Relaxed structures from a DFT study of Ti at the Σ5 (001) twist grain boundary in fcc Cu

They can include metastable forms and reference structures, such as a clean host or a free molecule. Learned potentials proposed many of the starting structures, and made any amorphous part.

A periodic cell (Cu149Ti), relaxed in r2SCAN with the first 20 atoms held:
150
Lattice="5.6536 5.6536 0 -5.6536 5.6536 0 -2.8221 -0.5261 27.4167" pbc="T T T"
Cu 0.778 2.521 0.184
Cu -0.217 4.824 0.183
Cu -3.695 6.005 0.18
Cu 1.959 6.004 0.18
Cu -1.391 6.999 0.187
Cu 4.263 6.999 0.187
Cu 0.778 8.175 0.184
Cu -0.217 10.479 0.183
Cu -1.39 2.632 25.441
Cu -3.695 3.625 25.447
Cu -5.87 4.803 25.442
Cu -0.216 4.804 25.442
Cu -4.876 7.107 25.445
Cu 0.778 7.106 25.445
Cu -1.39 8.286 25.441
Cu -3.695 9.279 25.447
Cu -2.543 0.307 25.665
Cu -2.543 5.96 25.665
Cu -5.37 3.142 27.379
Cu 0.284 3.142 27.379
Cu -0.871 3.113 1.919
Cu -4.212 4.224 1.911
Cu 1.442 4.223 1.912
Cu -1.985 5.34 1.918
Cu 3.667 5.339 1.917
Cu -3.097 7.649 1.922
Cu 2.555 7.649 1.919
Cu -0.871 8.766 1.921
Cu 0.288 0.841 1.981
Cu 0.286 6.494 1.982
Cu -1.415 1.402 3.719
Cu 0.855 2.544 3.715
Cu -2.543 3.664 3.726
Cu 3.115 3.662 3.731
Cu -0.277 4.787 3.719
Cu -3.66 5.923 3.721
Cu 1.991 5.92 3.716
Cu -1.415 7.055 3.722
Cu 0.853 8.195 3.719
Cu -0.274 10.438 3.713
Cu 0.292 0.837 5.492
Cu -0.845 3.093 5.502
Cu -4.233 4.225 5.511
Cu 1.421 4.226 5.51
Cu -1.966 5.353 5.515
Cu 3.692 5.352 5.503
Cu 0.289 6.487 5.504
Cu -3.102 7.613 5.514
Cu 2.549 7.609 5.501
Cu -0.841 8.746 5.513
Cu -1.401 1.39 7.294
Cu 0.844 2.524 7.281
Cu -2.533 3.639 7.282
Cu -0.266 4.781 7.303
Cu -3.67 5.911 7.294
Cu 2.001 5.917 7.281
Cu -1.401 7.043 7.306
Cu 0.861 8.18 7.295
Cu -2.536 9.312 7.294
Cu -0.27 10.452 7.29
Cu -0.823 3.066 9.094
Cu -4.223 4.209 9.089
Cu 1.435 4.216 9.086
Cu -1.977 5.32 9.072
Cu 3.676 5.36 9.089
Cu -5.364 6.473 9.095
Cu 0.318 6.478 9.079
Cu -3.118 7.613 9.062
Cu 2.566 7.616 9.085
Cu -0.833 8.751 9.072
Cu -0.235 4.741 10.849
Cu -5.958 4.757 10.849
Cu -1.415 1.395 10.914
Cu 0.916 2.469 10.905
Cu -2.498 3.636 10.906
Cu -3.686 5.887 10.898
Cu 2 5.965 10.908
Ti -1.428 7.041 10.932
Cu 0.919 8.185 10.912
Cu -2.56 9.323 10.902
Cu 1.419 4.266 12.645
Cu -0.725 3.075 12.666
Cu -4.243 4.279 12.652
Cu -1.944 5.227 12.702
Cu 3.702 5.286 12.672
Cu -5.416 6.429 12.653
Cu 0.29 6.422 12.679
Cu -0.73 8.773 12.702
Cu -3.081 1.987 12.876
Cu -3.113 7.628 12.903
Cu -5.942 4.849 14.621
Cu -0.28 4.83 14.606
Cu -1.466 2.531 14.827
Cu -3.617 3.702 14.832
Cu 2.027 3.698 14.835
Cu -2.623 6.004 14.818
Cu 3.017 6.001 14.812
Cu -4.822 7.187 14.81
Cu 0.839 7.203 14.817
Cu -1.466 8.184 14.84
Cu -0.861 0.87 16.555
Cu -3.131 2.017 16.618
Cu 0.255 3.174 16.559
Cu -1.968 4.297 16.558
Cu -4.278 5.411 16.552
Cu 1.369 5.409 16.551
Cu -0.853 6.521 16.557
Cu -3.134 7.67 16.617
Cu 0.258 8.835 16.562
Cu -1.97 9.949 16.559
Cu -1.421 2.585 18.35
Cu -3.689 3.722 18.35
Cu 1.962 3.721 18.349
Cu 3.094 5.965 18.35
Cu -1.42 8.237 18.35
Cu -5.947 4.848 18.359
Cu -0.294 4.845 18.363
Cu -2.556 5.969 18.352
Cu -4.831 7.106 18.353
Cu 0.825 7.106 18.355
Cu -0.862 0.885 20.136
Cu -3.121 2.013 20.125
Cu -5.381 3.145 20.144
Cu 0.272 3.144 20.145
Cu -1.987 4.274 20.134
Cu -4.251 5.406 20.135
Cu 1.403 5.405 20.137
Cu -0.86 6.538 20.138
Cu -3.122 7.667 20.123
Cu -1.986 9.926 20.132
Cu -2.553 0.313 21.909
Cu -1.429 2.574 21.92
Cu -3.673 3.704 21.917
Cu -5.944 4.844 21.92
Cu -0.29 4.843 21.922
Cu -2.553 5.967 21.91
Cu -4.811 7.09 21.918
Cu 0.842 7.09 21.919
Cu -1.429 8.226 21.919
Cu -3.672 9.358 21.915
Cu -3.104 1.979 23.715
Cu -5.373 3.135 23.652
Cu 0.282 3.135 23.651
Cu -1.993 4.29 23.714
Cu -4.218 5.405 23.715
Cu 1.435 5.404 23.715
Cu -6.53 6.518 23.712
Cu -0.877 6.517 23.715
Cu -3.105 7.633 23.713
Cu -1.993 9.943 23.714

A periodic cell (Cu149Ti), relaxed in r2SCAN with the first 20 atoms held:
150
Lattice="5.6536 5.6536 0 -5.6536 5.6536 0 -2.8221 -0.5261 27.4167" pbc="T T T"
Cu 0.778 2.521 0.184
Cu -0.217 4.824 0.183
Cu -3.695 6.005 0.18
Cu 1.959 6.004 0.18
Cu -1.391 6.999 0.187
Cu 4.263 6.999 0.187
Cu 0.778 8.175 0.184
Cu -0.217 10.479 0.183
Cu -1.39 2.632 25.441
Cu -3.695 3.625 25.447
Cu -5.87 4.803 25.442
Cu -0.216 4.804 25.442
Cu -4.876 7.107 25.445
Cu 0.778 7.106 25.445
Cu -1.39 8.286 25.441
Cu -3.695 9.279 25.447
Cu -2.543 0.307 25.665
Cu -2.543 5.96 25.665
Cu -5.37 3.142 27.379
Cu 0.284 3.142 27.379
Cu -0.874 3.119 1.919
Cu -4.216 4.231 1.915
Cu 1.436 4.231 1.917
Cu -1.99 5.346 1.919
Cu 3.663 5.345 1.915
Cu -3.101 7.656 1.914
Cu 2.552 7.657 1.912
Cu -0.874 8.772 1.917
Cu 0.283 0.847 1.979
Cu 0.282 6.5 1.981
Cu -1.426 1.415 3.713
Cu 0.847 2.554 3.718
Cu -2.546 3.674 3.728
Cu 3.106 3.672 3.723
Cu -0.285 4.798 3.718
Cu -3.667 5.939 3.713
Cu 1.985 5.937 3.717
Cu -1.423 7.067 3.718
Cu 0.85 8.206 3.712
Cu -0.285 10.451 3.716
Cu 0.273 0.849 5.489
Cu -0.847 3.11 5.51
Cu -4.243 4.249 5.5
Cu 1.41 4.248 5.51
Cu -1.979 5.367 5.509
Cu 3.674 5.365 5.5
Cu 0.276 6.502 5.498
Cu -3.114 7.634 5.506
Cu 2.54 7.634 5.506
Cu -0.844 8.763 5.499
Cu -1.415 1.399 7.276
Cu 0.849 2.545 7.288
Cu -2.55 3.672 7.29
Cu -0.285 4.81 7.31
Cu -3.693 5.939 7.277
Cu 1.976 5.945 7.288
Cu -1.422 7.069 7.287
Cu 0.842 8.213 7.277
Cu -2.533 9.331 7.279
Cu -0.285 10.461 7.302
Cu -0.854 3.083 9.067
Cu -4.244 4.224 9.086
Cu 1.438 4.242 9.067
Cu -2.012 5.377 9.067
Cu 3.67 5.395 9.086
Cu -5.356 6.505 9.086
Cu 0.279 6.533 9.069
Cu -3.113 7.635 9.075
Cu 2.54 7.635 9.076
Cu -0.87 8.764 9.085
Cu -5.942 4.81 10.822
Cu -1.377 1.452 10.898
Cu 0.927 2.508 10.914
Cu -2.589 3.601 10.912
Ti -0.288 4.81 10.882
Cu -3.647 5.899 10.897
Cu 2.016 6.019 10.915
Cu -1.5 7.111 10.918
Cu 0.803 8.167 10.897
Cu -2.58 9.373 10.896
Cu -4.309 4.237 12.633
Cu 3.732 5.382 12.636
Cu -5.369 6.445 12.636
Cu -0.857 8.831 12.636
Cu -0.72 3.069 12.707
Cu 1.457 4.373 12.705
Cu -2.032 5.243 12.712
Cu 0.151 6.552 12.71
Cu -3.113 1.987 12.889
Cu -3.112 7.641 12.89
Cu -5.939 4.823 14.584
Cu -0.285 4.819 14.595
Cu -3.613 3.699 14.814
Cu 3.044 5.952 14.815
Cu -4.813 7.15 14.812
Cu -1.414 8.154 14.819
Cu -1.47 2.495 14.852
Cu 2.043 3.642 14.853
Cu -2.611 6.009 14.853
Cu 0.897 7.154 14.852
Cu -0.843 0.838 16.558
Cu -3.112 1.999 16.629
Cu 0.262 3.147 16.561
Cu -1.962 4.277 16.561
Cu -4.272 5.384 16.557
Cu 1.391 5.371 16.559
Cu -0.831 6.501 16.56
Cu -3.113 7.651 16.63
Cu 0.274 8.813 16.559
Cu -1.952 9.921 16.56
Cu -1.408 2.565 18.357
Cu -3.68 3.702 18.356
Cu 1.975 3.699 18.357
Cu -5.937 4.825 18.364
Cu -0.283 4.824 18.361
Cu -2.546 5.949 18.355
Cu 3.11 5.948 18.354
Cu -4.817 7.084 18.356
Cu 0.84 7.086 18.355
Cu -1.406 8.22 18.355
Cu -0.851 0.869 20.14
Cu -3.112 1.998 20.131
Cu -5.371 3.13 20.148
Cu 0.283 3.128 20.147
Cu -1.978 4.258 20.136
Cu -4.242 5.39 20.139
Cu 1.412 5.391 20.135
Cu -0.85 6.523 20.136
Cu -3.112 7.651 20.131
Cu -1.978 9.912 20.137
Cu -2.547 0.302 21.911
Cu -1.422 2.563 21.922
Cu -3.666 3.694 21.921
Cu -5.937 4.833 21.924
Cu -0.283 4.833 21.919
Cu -2.546 5.956 21.91
Cu -4.805 7.08 21.922
Cu 0.848 7.079 21.92
Cu -1.423 8.216 21.921
Cu -3.667 9.348 21.92
Cu -3.101 1.973 23.716
Cu -5.369 3.129 23.652
Cu 0.284 3.13 23.653
Cu -1.989 4.284 23.715
Cu -4.214 5.401 23.716
Cu 1.438 5.4 23.716
Cu -6.527 6.512 23.714
Cu -0.874 6.512 23.712
Cu -3.101 7.627 23.716
Cu -1.99 9.938 23.716

A slab (Cu149Ti), relaxed in r2SCAN with the first 20 atoms held:
150
Lattice="5.6536 5.6536 0 -5.6536 5.6536 0 0 0 38.16" pbc="T T F"
Cu 0.785 1.468 17.111
Cu -1.386 2.646 17.111
Cu 1.963 3.638 17.111
Cu -0.207 4.817 17.111
Cu 0.785 7.121 17.111
Cu -1.386 8.3 17.111
Cu 1.963 9.292 17.111
Cu -0.207 10.47 17.111
Cu -2.538 5.969 17.332
Cu 3.116 5.969 17.332
Cu 0.289 3.142 19.046
Cu 0.289 8.796 19.046
Cu -3.035 4.294 19.266
Cu 2.619 4.294 19.266
Cu -0.863 5.473 19.266
Cu 4.791 5.473 19.266
Cu -4.213 6.466 19.266
Cu 1.441 6.465 19.266
Cu -2.042 7.644 19.266
Cu 3.612 7.644 19.266
Cu 0.855 1.446 6.49
Cu -1.408 2.577 6.489
Cu -3.669 3.708 6.489
Cu 1.985 3.708 6.49
Cu -0.277 4.839 6.489
Cu -2.538 5.969 6.489
Cu 3.115 5.969 6.49
Cu 0.855 7.099 6.49
Cu -1.407 8.23 6.49
Cu -0.277 10.492 6.49
Cu -0.842 0.881 8.221
Cu 0.289 3.142 8.22
Cu -1.972 4.273 8.22
Cu 3.681 4.272 8.221
Cu -4.234 5.403 8.221
Cu 1.419 5.403 8.221
Cu -0.842 6.535 8.221
Cu -3.104 7.665 8.22
Cu 2.55 7.666 8.22
Cu 0.289 8.796 8.22
Cu 0.853 1.447 10.014
Cu -1.407 2.578 10.014
Cu -3.669 3.707 10.014
Cu 1.984 3.706 10.014
Cu -0.276 4.837 10.014
Cu -2.538 5.969 10.012
Cu 3.116 5.969 10.012
Cu 0.854 7.1 10.014
Cu -1.407 8.231 10.014
Cu -0.276 10.491 10.014
Cu -0.842 0.883 11.797
Cu 0.289 3.142 11.808
Cu -1.971 4.273 11.798
Cu 3.682 4.273 11.797
Cu -4.234 5.402 11.797
Cu 1.42 5.402 11.797
Cu -0.842 6.536 11.797
Cu -3.105 7.664 11.797
Cu 2.549 7.665 11.797
Cu 0.289 8.796 11.807
Cu 0.855 1.438 13.584
Cu -1.416 2.576 13.584
Cu -3.661 3.708 13.583
Cu 1.993 3.708 13.583
Cu -0.277 4.846 13.584
Cu -2.538 5.969 13.573
Cu 3.116 5.969 13.573
Cu 0.855 7.091 13.583
Cu -1.416 8.23 13.582
Cu -0.277 10.5 13.582
Cu 0.289 3.142 15.319
Cu 0.289 8.796 15.317
Cu -0.867 0.871 15.381
Cu -1.982 4.298 15.381
Cu 3.671 4.298 15.381
Cu -4.209 5.413 15.38
Cu 1.445 5.413 15.381
Cu -0.867 6.525 15.38
Cu -3.093 7.64 15.382
Cu 2.559 7.64 15.381
Cu -0.267 1.472 20.997
Cu 1.961 2.586 21.002
Cu -1.383 3.699 21.002
Cu -4.809 4.814 21.002
Cu 0.844 4.814 21.001
Cu -0.267 7.126 20.997
Cu 1.961 8.241 21.003
Cu -1.382 9.352 21.001
Cu -2.538 5.969 21.066
Cu 3.116 5.97 21.064
Cu -1.971 2.021 22.804
Cu 0.287 3.141 22.81
Cu -3.104 4.266 22.806
Cu 2.55 4.266 22.803
Cu -0.835 5.404 22.804
Cu 4.822 5.406 22.8
Cu -4.243 6.535 22.804
Cu 1.409 6.537 22.8
Cu -1.969 7.672 22.8
Cu 0.29 8.797 22.814
Cu -0.278 1.447 24.595
Cu 1.99 2.575 24.588
Cu -1.409 3.712 24.6
Cu -4.796 4.837 24.6
Cu 0.854 4.833 24.588
Cu -2.54 5.969 24.59
Cu 3.11 5.972 24.578
Cu -0.278 7.101 24.595
Cu 1.987 8.232 24.6
Cu -1.405 9.37 24.588
Cu -1.97 2.009 26.384
Cu 0.302 3.142 26.371
Cu -3.102 4.275 26.401
Cu 2.552 4.275 26.383
Cu -0.839 5.409 26.383
Cu 4.797 5.408 26.37
Cu -4.236 6.537 26.383
Cu 1.419 6.522 26.369
Cu -1.972 7.678 26.369
Cu 0.285 8.794 26.385
Cu -0.276 1.447 28.177
Cu 1.975 2.585 28.182
Cu -1.383 3.704 28.169
Cu -4.824 4.846 28.168
Cu 0.863 4.85 28.181
Cu -2.531 5.994 28.168
Cu 3.126 5.963 28.184
Cu -0.276 7.101 28.177
Cu 1.979 8.209 28.168
Cu -1.415 9.353 28.182
Cu -1.943 1.982 29.997
Cu 0.267 3.181 29.991
Ti -3.103 4.276 30.031
Cu 2.55 4.274 29.982
Cu -0.81 5.437 29.997
Cu 4.834 5.369 29.991
Cu -4.263 6.568 29.997
Cu 1.455 6.557 29.991
Cu -2.008 7.646 29.991
Cu 0.258 8.765 29.997
Cu -0.277 1.448 31.728
Cu 1.96 2.602 31.725
Cu 0.878 4.865 31.727
Cu 3.141 5.947 31.725
Cu -0.276 7.101 31.727
Cu -1.431 9.338 31.727
Cu -1.382 3.715 31.799
Cu -4.825 4.835 31.799
Cu -2.543 5.995 31.8
Cu 1.99 8.208 31.799

A slab (Cu149Ti, net moment 1.8 μB), relaxed in r2SCAN with the first 20 atoms held:
150
Lattice="5.6536 5.6536 0 -5.6536 5.6536 0 0 0 38.16" pbc="T T F"
Cu 0.785 1.468 17.111
Cu -1.386 2.646 17.111
Cu 1.963 3.638 17.111
Cu -0.207 4.817 17.111
Cu 0.785 7.121 17.111
Cu -1.386 8.3 17.111
Cu 1.963 9.292 17.111
Cu -0.207 10.47 17.111
Cu -2.538 5.969 17.332
Cu 3.116 5.969 17.332
Cu 0.289 3.142 19.046
Cu 0.289 8.796 19.046
Cu -3.035 4.294 19.266
Cu 2.619 4.294 19.266
Cu -0.863 5.473 19.266
Cu 4.791 5.473 19.266
Cu -4.213 6.466 19.266
Cu 1.441 6.465 19.266
Cu -2.042 7.644 19.266
Cu 3.612 7.644 19.266
Cu 0.854 1.446 6.489
Cu -1.407 2.576 6.489
Cu -3.669 3.708 6.49
Cu 1.985 3.708 6.489
Cu -0.277 4.838 6.489
Cu -2.538 5.969 6.489
Cu 3.116 5.969 6.49
Cu 0.854 7.099 6.49
Cu -1.408 8.23 6.49
Cu -0.277 10.492 6.489
Cu -0.842 0.881 8.22
Cu 0.289 3.142 8.22
Cu -1.973 4.272 8.22
Cu 3.681 4.272 8.22
Cu -4.234 5.403 8.22
Cu 1.419 5.403 8.221
Cu -0.842 6.535 8.22
Cu -3.104 7.665 8.22
Cu 2.55 7.665 8.221
Cu 0.289 8.796 8.22
Cu 0.853 1.447 10.014
Cu -1.407 2.578 10.014
Cu -3.67 3.707 10.014
Cu 1.984 3.707 10.014
Cu -0.276 4.838 10.014
Cu -2.538 5.969 10.012
Cu 3.116 5.969 10.012
Cu 0.853 7.1 10.014
Cu -1.407 8.231 10.014
Cu -0.276 10.491 10.014
Cu -0.842 0.882 11.797
Cu 0.289 3.142 11.807
Cu -1.971 4.273 11.797
Cu 3.683 4.273 11.797
Cu -4.234 5.402 11.797
Cu 1.419 5.402 11.797
Cu -0.842 6.536 11.797
Cu -3.105 7.665 11.797
Cu 2.549 7.665 11.797
Cu 0.289 8.796 11.808
Cu 0.854 1.438 13.584
Cu -1.416 2.576 13.583
Cu -3.661 3.708 13.583
Cu 1.993 3.708 13.583
Cu -0.277 4.846 13.583
Cu -2.538 5.969 13.573
Cu 3.116 5.969 13.573
Cu 0.854 7.092 13.583
Cu -1.415 8.23 13.583
Cu -0.277 10.5 13.583
Cu 0.289 3.142 15.318
Cu 0.289 8.796 15.318
Cu -0.867 0.871 15.381
Cu -1.982 4.298 15.382
Cu 3.671 4.298 15.381
Cu -4.209 5.413 15.381
Cu 1.445 5.413 15.381
Cu -0.867 6.525 15.381
Cu -3.094 7.64 15.381
Cu 2.56 7.64 15.381
Cu -0.267 1.471 21.001
Cu 1.96 2.586 21.001
Cu -1.382 3.698 21.001
Cu -4.809 4.814 21.001
Cu 0.844 4.813 21
Cu -0.267 7.125 21
Cu 1.961 8.24 21.001
Cu -1.382 9.351 21.001
Cu -2.538 5.969 21.064
Cu 3.116 5.969 21.064
Cu -1.971 2.019 22.803
Cu 0.288 3.142 22.814
Cu -3.104 4.265 22.802
Cu 2.55 4.265 22.802
Cu -0.834 5.404 22.803
Cu 4.821 5.403 22.804
Cu -4.242 6.535 22.803
Cu 1.411 6.534 22.803
Cu -1.971 7.673 22.803
Cu 0.29 8.795 22.813
Cu -0.277 1.446 24.595
Cu 1.984 2.575 24.594
Cu -1.407 3.708 24.595
Cu -4.797 4.839 24.595
Cu 0.857 4.836 24.594
Cu -2.539 5.967 24.584
Cu 3.117 5.969 24.584
Cu -0.277 7.1 24.597
Cu 1.986 8.23 24.594
Cu -1.407 9.364 24.594
Cu -1.971 2.009 26.385
Cu 0.288 3.139 26.385
Cu -3.101 4.273 26.384
Cu 2.552 4.273 26.381
Cu -0.841 5.4 26.377
Cu 4.813 5.407 26.384
Cu -4.235 6.534 26.385
Cu 1.423 6.534 26.376
Cu -1.975 7.663 26.376
Cu 0.288 8.8 26.379
Cu -0.276 1.445 28.191
Cu 1.986 2.578 28.172
Cu -1.404 3.704 28.177
Cu -4.801 4.841 28.177
Cu 0.852 4.839 28.167
Cu -2.535 5.975 28.167
Cu 3.117 5.967 28.174
Cu -0.276 7.099 28.157
Cu 1.984 8.223 28.166
Cu -1.403 9.36 28.167
Cu -3.103 4.272 29.935
Cu 2.551 4.272 29.946
Cu -1.968 1.991 29.989
Cu 0.28 3.132 29.99
Cu -0.853 5.421 29.962
Cu 4.823 5.412 29.99
Cu 1.404 6.519 29.965
Cu -4.236 6.554 29.988
Cu -1.955 7.68 29.965
Cu 0.302 8.777 29.961
Cu 2.073 2.656 31.718
Cu -1.486 3.781 31.692
Cu -4.718 4.762 31.692
Cu 0.784 4.793 31.726
Cu 3.03 5.888 31.719
Cu -2.574 6.03 31.724
Cu -0.275 7.099 31.713
Cu 2.024 8.168 31.723
Cu -1.335 9.405 31.726
Ti -0.274 1.443 31.994
